Relaxed structures: amorphous Si66La26B8 oxide

A learned potential made each cell by melting and quenching, and DFT then relaxed it at 0 K.

A cell of the glass, with its volume free (B3La9O64Si23), relaxed in r2SCAN+rVV10:
99
Lattice="11.3673 0 0 0 11.3673 0 0 0 11.3673" pbc="T T T"
O 4.325 0.649 0.133
Si 1.184 10.185 0.322
O 7.112 8.097 0.571
O 10.963 10.104 0.607
La 6.535 10.298 0.743
Si 1.612 7.314 0.788
O 3.97 3.211 0.94
La 10.224 5.636 0.957
B 6.968 6.871 1.044
Si 4.4 7.464 1.069
O 7.896 5.891 1.274
O 5.598 6.382 1.314
Si 4.437 1.687 1.413
O 8.518 10.576 1.416
Si 10.995 1.998 1.45
O 10.359 3.457 1.643
O 2.971 6.926 1.596
O 1.914 10.678 1.682
O 5.938 1.757 1.94
O 1.219 1.925 1.901
O 0.424 7.591 1.858
O 4.707 8.821 1.872
Si 10.026 10.55 1.881
La 6.383 4.157 2.217
O 10.403 0.721 2.307
Si 1.97 0.659 2.576
O 3.545 1.122 2.632
O 6.009 10.472 3.035
O 10.351 9.435 3.057
Si 11.231 8.087 3.326
O 10.285 6.686 3.491
Si 5.291 9.07 3.453
O 4.588 4.166 3.612
O 6.272 7.811 3.743
O 1.492 0.278 4.045
O 7.308 2.984 4.125
O 7.096 5.582 4.25
La 5.718 0.932 4.454
O 0.901 8.175 4.505
O 4.148 9.265 4.54
O 9.453 4.488 4.789
B 6.362 6.83 4.792
Si 7.846 4.282 4.895
Si 10.33 5.854 4.907
Si 4.325 4.909 4.983
O 2.75 5.285 5.241
O 4.995 6.368 5.206
O 0.435 5.34 5.254
O 7.187 10.943 5.401
Si 2.076 0.294 5.554
O 3.53 1.014 5.629
B 1.572 4.916 5.876
La 2.799 8.024 5.936
O 9.724 6.888 5.961
O 7.043 7.311 5.966
O 4.8 3.83 6.194
O 1.988 10.199 6.241
O 9.608 0.199 6.446
O 1.069 1.207 6.485
O 7.506 4.114 6.48
Si 8.243 10.707 6.549
Si 8.432 7.554 6.681
O 8.82 9.147 6.766
Si 6.145 3.482 7.058
O 1.584 4.309 7.078
O 6.13 1.852 7.219
La 11.29 9.967 7.316
La 10.391 2.31 7.502
La 2.88 2.291 7.599
O 0.873 7.893 7.603
O 7.482 11.009 7.987
O 10.249 4.778 8.091
O 8.45 6.888 8.155
Si 7.122 1.147 8.429
O 3.439 6.923 8.354
O 5.929 4.09 8.506
O 8.355 2.123 8.573
O 3.737 0.379 8.739
La 1.008 6.073 8.848
O 10.828 0.296 8.899
Si 9.293 5.745 8.954
O 1.046 2.285 9.155
O 5.916 6.384 9.545
Si 4.306 6.642 9.643
Si 6.596 4.933 9.698
O 6.181 0.955 9.782
O 4.085 2.636 9.817
O 8.173 4.893 9.812
Si 4.542 1.026 9.907
Si 0.409 1.035 9.977
O 10.226 6.426 10.078
O 3.662 5.2 10.305
O 1.473 11.268 10.523
O 4.233 7.757 10.841
Si 4.331 3.848 10.859
O 5.952 4.143 10.999
O 10.931 1.618 11.235
O 1.122 6.076 11.288
O 1.735 8.708 11.298

A cell of the glass, with its volume free (B3La9O64Si23), relaxed in r2SCAN+rVV10:
99
Lattice="10.9628 0 0 0 10.9628 0 0 0 10.9628" pbc="T T T"
O 5.26 6.498 0.105
La 7.741 3.205 0.325
O 1.113 9.341 0.324
O 5.43 10.075 0.352
O 0.701 5.429 0.803
O 10.75 2.015 1.143
O 7.495 5.525 1.13
O 8.886 9.533 1.131
O 5.422 4.029 1.245
La 9.584 6.964 1.248
Si 5.913 5.588 1.277
O 2.481 3.629 1.63
B 0.929 9.415 1.676
Si 1.871 5.089 1.919
Si 5.399 9.742 1.922
O 2.918 6.306 2.006
O 4.549 8.382 2.009
O 0.441 8.277 2.274
O 1.128 10.558 2.43
O 7.15 2.098 2.514
B 8.3 9.682 2.489
O 6.86 9.718 2.561
O 4.518 10.848 2.683
O 5.391 6.075 2.785
Si 4.056 7.104 2.828
La 1.107 1.945 3.008
O 9.411 5.486 2.997
O 8.895 0.002 3.105
O 8.787 8.521 3.228
Si 8.314 1.484 3.442
O 9.481 2.691 3.412
O 1.105 4.994 3.377
O 3.469 1.979 3.683
La 5.431 3.522 3.755
Si 9.092 4.211 3.952
Si 4.071 0.545 4.064
O 3.679 7.454 4.322
La 10.899 9.464 4.269
O 7.544 4.408 4.363
Si 0.397 5.594 4.747
La 8.27 7.026 4.87
O 10.739 7.065 4.915
O 3.103 10.527 4.898
O 0.319 0.85 5.041
O 5.374 0.895 4.979
O 7.865 1.528 5.022
O 10.195 4.492 5.151
O 3.985 4.461 5.471
O 1.732 2.885 5.766
O 1.61 5.503 5.849
Si 6.672 0.915 5.927
Si 2.564 4.206 6.182
O 1.401 9.057 6.164
O 9.181 9.13 6.176
Si 0.91 1.586 6.34
O 6.404 6.72 6.431
La 4.076 6.996 6.421
Si 2.511 10.182 6.385
O 7.137 10.386 6.37
B 8.486 10.161 6.687
O 2.055 0.643 7.045
O 6.305 1.985 7.079
O 7.337 4.415 7.209
O 8.88 6.56 7.189
O 3.794 9.538 7.219
O 10.745 2.092 7.391
O 9.08 0.099 7.539
Si 7.414 6.006 7.521
O 2.741 4.333 7.804
La 10.872 7.936 7.854
Si 6.928 3.122 8.064
O 2.522 6.99 8.151
Si 9.562 1.427 8.284
O 8.335 2.454 8.635
O 0.798 9.841 8.732
Si 4.348 9.597 8.764
Si 2.309 5.568 8.853
O 5.329 10.88 8.892
O 6.891 6.274 9.022
O 5.162 8.194 8.955
O 0.659 5.605 9.138
O 6.03 3.553 9.31
O 10.142 1.14 9.759
O 9.503 8.48 9.776
O 3.18 9.758 9.82
Si 6.108 7.311 9.961
Si 1.634 10.182 10.023
O 7.68 10.658 10.017
O 0.882 3.234 10.086
O 3.087 5.132 10.166
Si 6.133 0.153 10.304
Si 0.149 4.666 10.389
O 1.702 0.84 10.463
La 3.929 3.106 10.563
O 9.542 4.66 10.578
Si 8.387 9.294 10.567
Si 0.367 1.777 10.653
O 7.183 8.182 10.783
O 5.974 1.607 10.894

A cell of the glass, with its volume free (B3La9O64Si23), relaxed in r2SCAN+rVV10:
99
Lattice="11.2974 0 0 0 11.2974 0 0 0 11.2974" pbc="T T T"
O 4.483 2.237 0.009
O 6.085 9.932 0.169
O 4.122 7.662 0.5
Si 0.885 11.151 0.471
O 6.788 3.381 0.724
O 1.745 6.628 0.701
O 10.776 0.119 1.234
O 10.301 8.074 1.194
Si 5.336 2.834 1.274
O 8.894 5.83 1.323
O 7.586 8.08 1.348
O 2.165 11.177 1.441
O 9.334 2.31 1.58
O 4.544 4.25 1.646
Si 2.938 7.322 1.56
Si 6.759 9.536 1.56
Si 8.972 7.36 1.829
La 10.813 4.335 2.164
O 1.796 4.352 2.222
O 7.662 10.694 2.199
Si 10.368 1.275 2.318
O 2.454 8.645 2.316
O 5.548 1.859 2.496
Si 3.289 4.629 2.605
O 0.38 2.14 2.746
O 3.471 6.307 2.73
O 5.628 9.086 2.711
Si 2.37 10.212 2.689
O 9.154 7.438 3.448
O 3.669 10.745 3.446
La 7.44 1.187 3.545
O 9.785 0.794 3.749
O 1.079 10.343 3.671
Si 4.881 9.793 3.948
O 3.683 4.134 4.102
O 10.091 4.487 4.281
O 5.903 10.866 4.678
Si 9.602 7.899 4.913
O 10.35 9.346 4.898
La 0.627 1.48 5.023
O 4.299 8.789 5.046
Si 0.628 9.624 5.07
O 6.211 5.227 5.197
O 8.093 3.175 5.302
La 4.217 6.366 5.341
O 5.48 2.677 5.449
O 1.408 8.213 5.386
Si 3.903 3.209 5.464
O 2.748 2.124 5.61
O 10.712 6.887 5.555
Si 9.58 3.926 5.7
B 0.779 6.985 5.724
Si 6.627 3.815 5.816
O 8.297 8.098 5.868
B 6.176 10.771 6.042
O 1.583 6.032 6.192
O 1.123 10.646 6.198
O 10.799 3.024 6.314
O 7.537 10.653 6.298
O 3.72 4.35 6.609
O 9.147 4.891 6.983
Si 8.071 9.268 6.97
O 5.246 10.753 6.982
La 3.211 9.676 7.216
O 4.791 7.444 7.329
O 6.812 3.865 7.431
La 1.585 4.201 7.722
O 9.43 9.579 7.742
Si 7.916 4.868 8.071
O 7.267 6.356 8.113
O 6.919 8.855 8.068
Si 6.098 7.434 8.234
O 1.452 1.764 8.267
O 3.38 0.34 8.562
B 2.837 1.533 8.602
O 3.483 2.717 8.927
O 10.906 11.24 8.928
Si 9.516 10.435 9.129
O 8.264 0.094 9.433
Si 0.279 1.352 9.366
O 6.126 2.008 9.409
O 3.979 9.321 9.47
La 5.764 10.992 9.506
O 10.51 2.492 9.599
O 8.211 4.494 9.614
O 2.778 7.075 9.624
Si 4.868 2.95 9.848
O 1.204 5.002 9.797
O 5.577 7.318 9.794
O 5.165 4.512 9.993
O 0.129 7.377 10.143
Si 4.076 7.901 10.178
O 9.629 9.321 10.304
Si 1.456 6.451 10.378
La 8.389 2.279 10.516
O 1.173 0.993 10.678
Si 10.847 8.588 11.055
O 0.787 9.631 11.205
La 6.709 5.579 11.285

A cell of the glass, with its volume free (B2La10O66Si24), relaxed in r2SCAN+rVV10:
102
Lattice="11.2684 0 0 0 11.2684 0 0 0 11.2684" pbc="T T T"
O 2.595 2.111 0.088
O 4.869 3.17 0.108
Si 4.173 1.652 0.167
O 6.382 7.775 0.177
O 2.266 4.723 0.335
O 10.722 9.882 0.331
O 1.892 7.411 0.775
B 11.258 11.267 0.791
Si 1.929 3.242 0.999
O 4.276 6.325 0.963
Si 2.69 6.029 1.166
O 8.148 9.502 1.175
O 0.367 3.149 1.302
O 6.766 4.483 1.264
O 8.459 6.868 1.336
O 10.227 0.719 1.455
Si 7.372 8.079 1.473
O 4.451 0.94 1.576
O 10.98 7.159 1.563
O 1.159 10.996 1.592
B 0.899 7.734 1.758
O 8.675 2.878 1.969
La 8.015 0.501 2.397
O 2.72 3.19 2.491
Si 7.305 3.578 2.488
Si 9.702 6.681 2.485
O 2.281 5.76 2.717
O 1.254 8.59 2.734
O 6.536 8.201 2.828
O 6.42 2.327 2.966
O 9.986 5.215 2.999
Si 1.151 10.197 2.979
La 10.532 3.103 3.64
Si 2.468 4.393 3.597
O 9.321 7.756 3.61
O 6.254 10.726 3.613
La 4.454 1.377 3.73
O 7.399 4.627 3.704
O 2.525 10.652 3.748
O 11.121 10.378 3.917
Si 6.014 9.192 4.032
O 9.248 0.982 4.233
O 4.429 8.868 4.245
O 3.905 4.529 4.349
O 1.327 3.958 4.61
Si 3.378 9.903 4.941
Si 10.412 0.128 5.005
Si 6.828 5.022 5.134
O 5.69 6.19 5.108
O 0.243 1.231 5.431
Si 4.162 5.73 5.448
O 2.938 6.736 5.363
O 6.805 8.795 5.425
O 4.182 11.095 5.63
La 9.564 7.963 5.79
O 6.151 3.715 5.863
O 8.146 5.569 5.918
O 2.359 9.172 5.945
O 10.038 3.638 6.096
O 9.733 10.397 6.106
O 0.43 7.376 6.16
Si 1.968 7.633 6.32
O 3.835 2.413 6.543
La 1.115 2.807 6.919
Si 4.869 3.567 6.919
Si 9.109 4.635 6.888
O 4.158 5.034 6.921
Si 6.498 8.747 7.058
O 5.041 8.024 7.348
O 7.769 7.909 7.643
O 9.912 5.803 7.721
O 6.432 10.212 7.705
O 2.496 7.416 7.878
O 8.056 4.117 8.023
La 4.291 0.361 8.055
O 7.434 1.514 8.106
La 8.722 10.956 8.23
O 1.867 1.032 8.434
O 5.539 3.299 8.376
O 0.921 4.52 8.446
Si 3.863 8.131 8.458
Si 7.115 2.947 8.636
O 10.572 1.682 8.677
O 11.248 10.381 8.746
O 3.337 9.568 8.925
Si 11.033 5.434 8.994
Si 0.468 0.628 9.138
O 11.189 6.97 9.506
La 8.476 6.694 9.688
O 4.289 7.329 9.81
La 1.093 8.811 9.913
O 8.918 8.886 9.977
O 9.986 4.789 10.082
O 4.68 0.853 10.166
O 7.31 3.178 10.273
O 6.015 5.467 10.35
O 8.655 0.142 10.668
O 0.408 0.701 10.787
La 9.928 2.486 11.028
Si 5.197 6.751 10.985
Si 6.174 4.008 11.122
Si 9.143 9.952 11.161

A cell of the glass, with its volume free (B3La9O64Si23), relaxed in r2SCAN+rVV10:
99
Lattice="11.0776 0 0 0 11.0776 0 0 0 11.0776" pbc="T T T"
Si 4.828 6.038 0.074
Si 7.607 0.174 0.239
O 0.524 1.512 0.187
O 0.466 5.317 0.278
O 7.422 9.673 0.345
O 3.567 0.052 0.598
O 9.117 0.782 0.622
O 4.475 4.483 0.556
O 9.006 6.006 0.765
Si 10.6 6.464 0.806
O 11.053 10.12 0.967
Si 10.661 0.619 1.162
O 6.606 1.144 1.167
La 1.984 3.884 1.151
O 7.031 4.227 1.297
O 5.169 6.702 1.568
Si 8.304 5.021 1.869
Si 3.754 10.566 2.08
O 2.597 5.941 2.224
O 3.896 8.932 2.163
O 11.075 6.87 2.318
O 10.783 1.043 2.739
O 9.25 4.086 2.72
Si 4.83 7.773 2.726
Si 6.383 0.888 2.764
O 5.019 0.075 2.902
La 5.386 4.462 2.951
O 7.7 6.127 2.998
Si 1.263 6.078 3.09
O 2.52 10.968 3.054
O 6.263 8.346 3.228
O 7.604 11.007 3.216
O 3.456 3.081 3.26
O 0.785 4.522 3.318
O 6.389 2.259 3.593
O 8.727 8.583 3.727
Si 7.512 7.508 3.834
O 4.461 6.845 4.041
Si 10.751 0.803 4.334
Si 8.309 10.047 4.303
O 2.073 8.845 4.462
O 1.202 6.663 4.605
Si 2.27 10.417 4.553
La 10.014 4.814 4.724
Si 3.206 3.276 4.826
O 9.556 10.922 4.783
O 0.957 0.139 5.024
O 3.352 4.868 5.142
O 10.587 2.215 5.192
O 6.732 4.514 5.26
B 1.65 7.83 5.341
O 7.334 7.031 5.372
Si 3.924 6.336 5.498
O 1.994 2.553 5.571
O 7.339 9.795 5.557
O 3.454 10.759 5.615
O 4.482 2.695 5.752
La 7.044 2.21 5.907
Si 6.705 5.807 6.234
O 2.889 7.348 6.182
O 10.007 6.54 6.319
O 0.682 8.246 6.348
Si 0.62 2.503 6.423
O 5.151 6.208 6.566
O 0.38 4.11 6.771
B 11.074 7.145 6.79
O 8.803 3.409 6.896
O 5.667 11.016 6.981
Si 7.141 10.254 7.117
Si 4.06 10.896 7.097
O 8.141 0.457 7.262
Si 4.308 2.717 7.391
O 7.493 5.576 7.658
O 3.607 1.276 7.762
O 0.504 1.636 7.753
O 3.284 3.872 7.899
O 0.722 6.506 7.906
O 5.784 2.85 7.962
Si 8.508 4.378 8.16
Si 0.307 4.956 8.179
O 7.17 9.068 8.169
O 3.505 9.897 8.213
O 9.892 5.022 8.747
La 2.661 7.787 8.682
La 9.446 1.233 8.982
B 2.572 3.634 9.067
O 1.364 4.273 9.193
O 8.083 3.458 9.409
O 9.873 10.035 9.633
La 2.301 0.468 9.867
O 7.281 0.86 9.894
O 1.337 9.302 9.929
O 3.021 2.806 10.032
La 7.795 7.911 10.014
O 6.205 6.188 10.316
La 6.142 3.012 10.436
O 3.593 6.676 10.351
Si 10.94 9.324 10.605
O 10.419 7.789 10.9

A cell of the glass, with its volume free (B3La9O64Si23), relaxed in r2SCAN+rVV10:
99
Lattice="11.236 0 0 0 11.236 0 0 0 11.236" pbc="T T T"
Si 11.22 2.298 0.076
O 10.743 8.529 0.144
Si 6.982 5.62 0.153
O 9.962 1.38 0.492
O 5.677 5.06 0.899
O 7.765 6.806 0.962
La 1.935 9.386 1.044
O 8.511 9.948 1.01
O 4.053 8.41 1.113
O 0.89 2.407 1.419
La 5.591 2.591 1.427
Si 9.926 9.266 1.426
O 10.249 5.279 1.462
O 2.547 0.266 1.683
La 5.942 9.54 1.824
O 11.078 10.238 2
O 3.438 2.848 2.053
Si 2.24 1.772 2.186
La 3.984 6.388 2.36
O 1.572 7.281 2.434
O 9.643 8.017 2.42
Si 8.303 7.127 2.474
O 5.668 0.547 2.837
Si 9.903 4.814 2.987
La 10.332 1.195 3.068
O 9.534 3.292 3.144
O 7.052 7.91 3.075
O 6.428 3.262 3.433
O 8.66 5.823 3.39
O 1.612 1.719 3.713
O 4.518 8.287 3.743
O 0.076 5.183 3.75
Si 1.1 6.5 3.771
O 5.507 5.696 4.015
O 9.052 10.993 4.177
O 2.46 5.763 4.315
Si 5.571 0.18 4.396
Si 6.062 4.293 4.571
O 6.596 10.161 4.614
O 4.07 10.736 4.671
O 0.35 7.38 4.926
Si 3.874 9.116 4.923
O 2.271 9.043 5.082
Si 8.209 10.105 5.186
La 6.613 7.367 5.348
O 8.486 8.561 5.437
La 1.81 3.778 5.451
La 1.723 0.228 5.589
O 5.753 1.279 5.57
O 11.137 2.24 5.591
O 4.878 3.765 5.609
O 7.25 4.76 5.659
Si 0.888 8.523 5.913
O 3.211 1.942 6.081
O 0.132 9.902 6.088
Si 4.736 2.314 6.328
O 4.656 8.628 6.253
O 8.619 1.788 6.356
Si 10.006 2.548 6.702
O 7.949 10.77 6.67
O 9.575 4.139 6.812
B 7.991 0.803 7.072
Si 8.065 4.691 7.071
O 1.407 7.861 7.306
O 8.028 6.232 7.615
O 3.445 10.17 7.562
O 1.476 3.388 7.755
O 5.118 2.39 7.902
O 5.972 7.715 7.862
Si 4.658 8.834 7.939
O 1.721 0.735 8.088
O 10.545 1.975 8.141
O 7.311 3.795 8.175
O 7.382 1.151 8.274
Si 0.901 2.13 8.539
Si 6.516 2.498 8.732
Si 7.22 7.163 8.72
O 3.578 7.846 8.724
Si 1.991 8.115 8.787
O 10.383 8.275 8.783
Si 2.678 10.867 8.799
B 9.277 9.103 8.948
O 5.42 9.812 9.062
O 9.392 10.416 9.08
O 8.078 8.433 9.205
O 1.792 9.64 9.472
O 3.749 0.089 9.94
O 6.669 6.265 9.935
O 1.225 7.206 9.91
B 5.011 10.701 10.035
O 1.005 1.845 10.138
Si 10.856 7.504 10.115
O 6.453 2.359 10.311
O 9.997 6.161 10.265
La 8.205 0.331 10.518
O 10.657 3.69 10.701
O 5.824 10.956 11.096
O 8.165 4.481 11.222
Si 9.743 4.891 11.228
